Relaxed structures: CsAgPo

Biaxial strain was applied to CsAgPo in the (001) plane. Positive strain is tensile. Indices refer to the conventional cell of the ordered crystal (P4/nmm). The atoms and the rest of the lattice relaxed, so that the only stress is the imposed one.

CsAgPo (P4/nmm), relaxed in HSE06 (our DFT code):
{"group": "P4/nmm", "origin": 2, "cell": {"a": 5.197, "c": 8.63}, "sites": [["Ag", "2a", 0.25, 0.75, 0], ["Cs", "2c", 0.25, 0.25, 0.6729], ["Po", "2c", 0.25, 0.25, 0.1836]]}

CsAgPo (P4/nmm), relaxed in r2SCAN+SOC (our DFT code):
{"group": "P4/nmm", "origin": 2, "cell": {"a": 5.223, "c": 8.554}, "sites": [["Ag", "2a", 0.25, 0.75, 0], ["Cs", "2c", 0.25, 0.25, 0.6751], ["Po", "2c", 0.25, 0.25, 0.1839]]}

CsAgPo (P4/nmm), relaxed in CAM-B3LYP+SOC (our DFT code):
{"group": "P4/nmm", "origin": 2, "cell": {"a": 5.255, "c": 8.729}, "sites": [["Ag", "2a", 0.25, 0.75, 0], ["Cs", "2c", 0.25, 0.25, 0.6734], ["Po", "2c", 0.25, 0.25, 0.1842]]}

CsAgPo (P4/nmm), +1% biaxial strain in the (001) plane, relaxed in HSE06 (our DFT code):
{"group": "P4/nmm", "origin": 2, "cell": {"a": 5.247, "c": 8.551}, "sites": [["Ag", "2a", 0.25, 0.75, 0], ["Cs", "2c", 0.25, 0.25, 0.675], ["Po", "2c", 0.25, 0.25, 0.1822]]}

CsAgPo (P4/nmm), +1% biaxial strain in the (001) plane, relaxed in PBEsol (VASP):
{"group": "P4/nmm", "origin": 2, "cell": {"a": 5.131, "c": 8.373}, "sites": [["Ag", "2a", 0.25, 0.75, 0], ["Cs", "2c", 0.25, 0.25, 0.6742], ["Po", "2c", 0.25, 0.25, 0.1819]]}

CsAgPo (P4/nmm), +1% biaxial strain in the (001) plane, relaxed in r2SCAN (our DFT code):
{"group": "P4/nmm", "origin": 2, "cell": {"a": 5.257, "c": 8.463}, "sites": [["Ag", "2a", 0.25, 0.75, 0], ["Cs", "2c", 0.25, 0.25, 0.6753], ["Po", "2c", 0.25, 0.25, 0.1819]]}

CsAgPo (P4/nmm), +1% biaxial strain in the (001) plane, relaxed in PBEsol+D3(BJ)-ATM+SOC (our DFT code):
{"group": "P4/nmm", "origin": 2, "cell": {"a": 4.994, "c": 8.261}, "sites": [["Ag", "2a", 0.25, 0.75, 0], ["Cs", "2c", 0.25, 0.25, 0.6649], ["Po", "2c", 0.25, 0.25, 0.1909]]}

CsAgPo (P4/nmm), +1% biaxial strain in the (001) plane, relaxed in r2SCAN+SOC (our DFT code):
{"group": "P4/nmm", "origin": 2, "cell": {"a": 5.276, "c": 8.47}, "sites": [["Ag", "2a", 0.25, 0.75, 0], ["Cs", "2c", 0.25, 0.25, 0.6771], ["Po", "2c", 0.25, 0.25, 0.1825]]}

CsAgPo (P4/nmm), +1% biaxial strain in the (001) plane, relaxed in CAM-B3LYP+SOC (our DFT code):
{"group": "P4/nmm", "origin": 2, "cell": {"a": 5.307, "c": 8.643}, "sites": [["Ag", "2a", 0.25, 0.75, 0], ["Cs", "2c", 0.25, 0.25, 0.6756], ["Po", "2c", 0.25, 0.25, 0.183]]}

CsAgPo (P4/nmm), +1% biaxial strain in the (001) plane, relaxed in LDA (CP2K):
{"group": "P4/nmm", "origin": 2, "cell": {"a": 5.119, "c": 8.193}, "sites": [["Ag", "2a", 0.25, 0.75, 0], ["Cs", "2c", 0.25, 0.25, 0.676], ["Po", "2c", 0.25, 0.25, 0.1847]]}

CsAgPo (P4/nmm), +2% biaxial strain in the (001) plane, relaxed in HSE06 (our DFT code):
{"group": "P4/nmm", "origin": 2, "cell": {"a": 5.299, "c": 8.466}, "sites": [["Ag", "2a", 0.25, 0.75, 0], ["Cs", "2c", 0.25, 0.25, 0.6763], ["Po", "2c", 0.25, 0.25, 0.181]]}

CsAgPo (P4/nmm), +2% biaxial strain in the (001) plane, relaxed in PBEsol (VASP):
{"group": "P4/nmm", "origin": 2, "cell": {"a": 5.181, "c": 8.29}, "sites": [["Ag", "2a", 0.25, 0.75, 0], ["Cs", "2c", 0.25, 0.25, 0.6757], ["Po", "2c", 0.25, 0.25, 0.1804]]}

CsAgPo (P4/nmm), +2% biaxial strain in the (001) plane, relaxed in r2SCAN (our DFT code):
{"group": "P4/nmm", "origin": 2, "cell": {"a": 5.309, "c": 8.388}, "sites": [["Ag", "2a", 0.25, 0.75, 0], ["Cs", "2c", 0.25, 0.25, 0.6771], ["Po", "2c", 0.25, 0.25, 0.1803]]}

CsAgPo (P4/nmm), +2% biaxial strain in the (001) plane, relaxed in PBEsol+D3(BJ)-ATM+SOC (our DFT code):
{"group": "P4/nmm", "origin": 2, "cell": {"a": 5.044, "c": 8.179}, "sites": [["Ag", "2a", 0.25, 0.75, 0], ["Cs", "2c", 0.25, 0.25, 0.6674], ["Po", "2c", 0.25, 0.25, 0.1897]]}

CsAgPo (P4/nmm), +2% biaxial strain in the (001) plane, relaxed in r2SCAN+SOC (our DFT code):
{"group": "P4/nmm", "origin": 2, "cell": {"a": 5.328, "c": 8.392}, "sites": [["Ag", "2a", 0.25, 0.75, 0], ["Cs", "2c", 0.25, 0.25, 0.6787], ["Po", "2c", 0.25, 0.25, 0.181]]}

CsAgPo (P4/nmm), +2% biaxial strain in the (001) plane, relaxed in CAM-B3LYP+SOC (our DFT code):
{"group": "P4/nmm", "origin": 2, "cell": {"a": 5.359, "c": 8.554}, "sites": [["Ag", "2a", 0.25, 0.75, 0], ["Cs", "2c", 0.25, 0.25, 0.677], ["Po", "2c", 0.25, 0.25, 0.1818]]}

CsAgPo (P4/nmm), +2% biaxial strain in the (001) plane, relaxed in LDA (CP2K):
{"group": "P4/nmm", "origin": 2, "cell": {"a": 5.17, "c": 8.12}, "sites": [["Ag", "2a", 0.25, 0.75, 0], ["Cs", "2c", 0.25, 0.25, 0.6779], ["Po", "2c", 0.25, 0.25, 0.1831]]}

CsAgPo (P4/nmm), +3% biaxial strain in the (001) plane, relaxed in HSE06 (our DFT code):
{"group": "P4/nmm", "origin": 2, "cell": {"a": 5.351, "c": 8.388}, "sites": [["Ag", "2a", 0.25, 0.75, 0], ["Cs", "2c", 0.25, 0.25, 0.6775], ["Po", "2c", 0.25, 0.25, 0.1795]]}

CsAgPo (P4/nmm), +3% biaxial strain in the (001) plane, relaxed in PBEsol (VASP):
{"group": "P4/nmm", "origin": 2, "cell": {"a": 5.232, "c": 8.212}, "sites": [["Ag", "2a", 0.25, 0.75, 0], ["Cs", "2c", 0.25, 0.25, 0.6769], ["Po", "2c", 0.25, 0.25, 0.1787]]}

CsAgPo (P4/nmm), +3% biaxial strain in the (001) plane, relaxed in r2SCAN (our DFT code):
{"group": "P4/nmm", "origin": 2, "cell": {"a": 5.361, "c": 8.317}, "sites": [["Ag", "2a", 0.25, 0.75, 0], ["Cs", "2c", 0.25, 0.25, 0.6784], ["Po", "2c", 0.25, 0.25, 0.1788]]}

CsAgPo (P4/nmm), +3% biaxial strain in the (001) plane, relaxed in PBEsol+D3(BJ)-ATM+SOC (our DFT code):
{"group": "P4/nmm", "origin": 2, "cell": {"a": 5.093, "c": 8.099}, "sites": [["Ag", "2a", 0.25, 0.75, 0], ["Cs", "2c", 0.25, 0.25, 0.6697], ["Po", "2c", 0.25, 0.25, 0.1882]]}

CsAgPo (P4/nmm), +3% biaxial strain in the (001) plane, relaxed in r2SCAN+SOC (our DFT code):
{"group": "P4/nmm", "origin": 2, "cell": {"a": 5.38, "c": 8.32}, "sites": [["Ag", "2a", 0.25, 0.75, 0], ["Cs", "2c", 0.25, 0.25, 0.68], ["Po", "2c", 0.25, 0.25, 0.1794]]}

CsAgPo (P4/nmm), +3% biaxial strain in the (001) plane, relaxed in CAM-B3LYP+SOC (our DFT code):
{"group": "P4/nmm", "origin": 2, "cell": {"a": 5.412, "c": 8.473}, "sites": [["Ag", "2a", 0.25, 0.75, 0], ["Cs", "2c", 0.25, 0.25, 0.6782], ["Po", "2c", 0.25, 0.25, 0.1805]]}

CsAgPo (P4/nmm), +3% biaxial strain in the (001) plane, relaxed in LDA (CP2K):
{"group": "P4/nmm", "origin": 2, "cell": {"a": 5.22, "c": 8.049}, "sites": [["Ag", "2a", 0.25, 0.75, 0], ["Cs", "2c", 0.25, 0.25, 0.6792], ["Po", "2c", 0.25, 0.25, 0.1814]]}

CsAgPo (P4/nmm), +3% biaxial strain in the (001) plane, other dimensions held, relaxed in HSE06 (our DFT code):
{"group": "P4/nmm", "origin": 2, "cell": {"a": 5.351, "c": 8.628}, "sites": [["Ag", "2a", 0.25, 0.75, 0], ["Cs", "2c", 0.25, 0.25, 0.6824], ["Po", "2c", 0.25, 0.25, 0.1765]]}

CsAgPo (P4/nmm), +3% biaxial strain in the (001) plane, other dimensions held, relaxed in PBEsol (VASP):
{"group": "P4/nmm", "origin": 2, "cell": {"a": 5.232, "c": 8.463}, "sites": [["Ag", "2a", 0.25, 0.75, 0], ["Cs", "2c", 0.25, 0.25, 0.6827], ["Po", "2c", 0.25, 0.25, 0.1752]]}

CsAgPo (P4/nmm), +3% biaxial strain in the (001) plane, other dimensions held, relaxed in r2SCAN (our DFT code):
{"group": "P4/nmm", "origin": 2, "cell": {"a": 5.361, "c": 8.542}, "sites": [["Ag", "2a", 0.25, 0.75, 0], ["Cs", "2c", 0.25, 0.25, 0.6826], ["Po", "2c", 0.25, 0.25, 0.176]]}

CsAgPo (P4/nmm), +3% biaxial strain in the (001) plane, other dimensions held, relaxed in PBEsol+D3(BJ)-ATM+SOC (our DFT code):
{"group": "P4/nmm", "origin": 2, "cell": {"a": 5.093, "c": 8.347}, "sites": [["Ag", "2a", 0.25, 0.75, 0], ["Cs", "2c", 0.25, 0.25, 0.6716], ["Po", "2c", 0.25, 0.25, 0.1856]]}

CsAgPo (P4/nmm), +3% biaxial strain in the (001) plane, other dimensions held, relaxed in r2SCAN+SOC (our DFT code):
{"group": "P4/nmm", "origin": 2, "cell": {"a": 5.38, "c": 8.539}, "sites": [["Ag", "2a", 0.25, 0.75, 0], ["Cs", "2c", 0.25, 0.25, 0.6841], ["Po", "2c", 0.25, 0.25, 0.1768]]}

CsAgPo (P4/nmm), +3% biaxial strain in the (001) plane, other dimensions held, relaxed in CAM-B3LYP+SOC (our DFT code):
{"group": "P4/nmm", "origin": 2, "cell": {"a": 5.412, "c": 8.724}, "sites": [["Ag", "2a", 0.25, 0.75, 0], ["Cs", "2c", 0.25, 0.25, 0.6832], ["Po", "2c", 0.25, 0.25, 0.1774]]}

CsAgPo (P4/nmm), +3% biaxial strain in the (001) plane, other dimensions held, relaxed in LDA (CP2K):
{"group": "P4/nmm", "origin": 2, "cell": {"a": 5.22, "c": 8.28}, "sites": [["Ag", "2a", 0.25, 0.75, 0], ["Cs", "2c", 0.25, 0.25, 0.6832], ["Po", "2c", 0.25, 0.25, 0.1783]]}
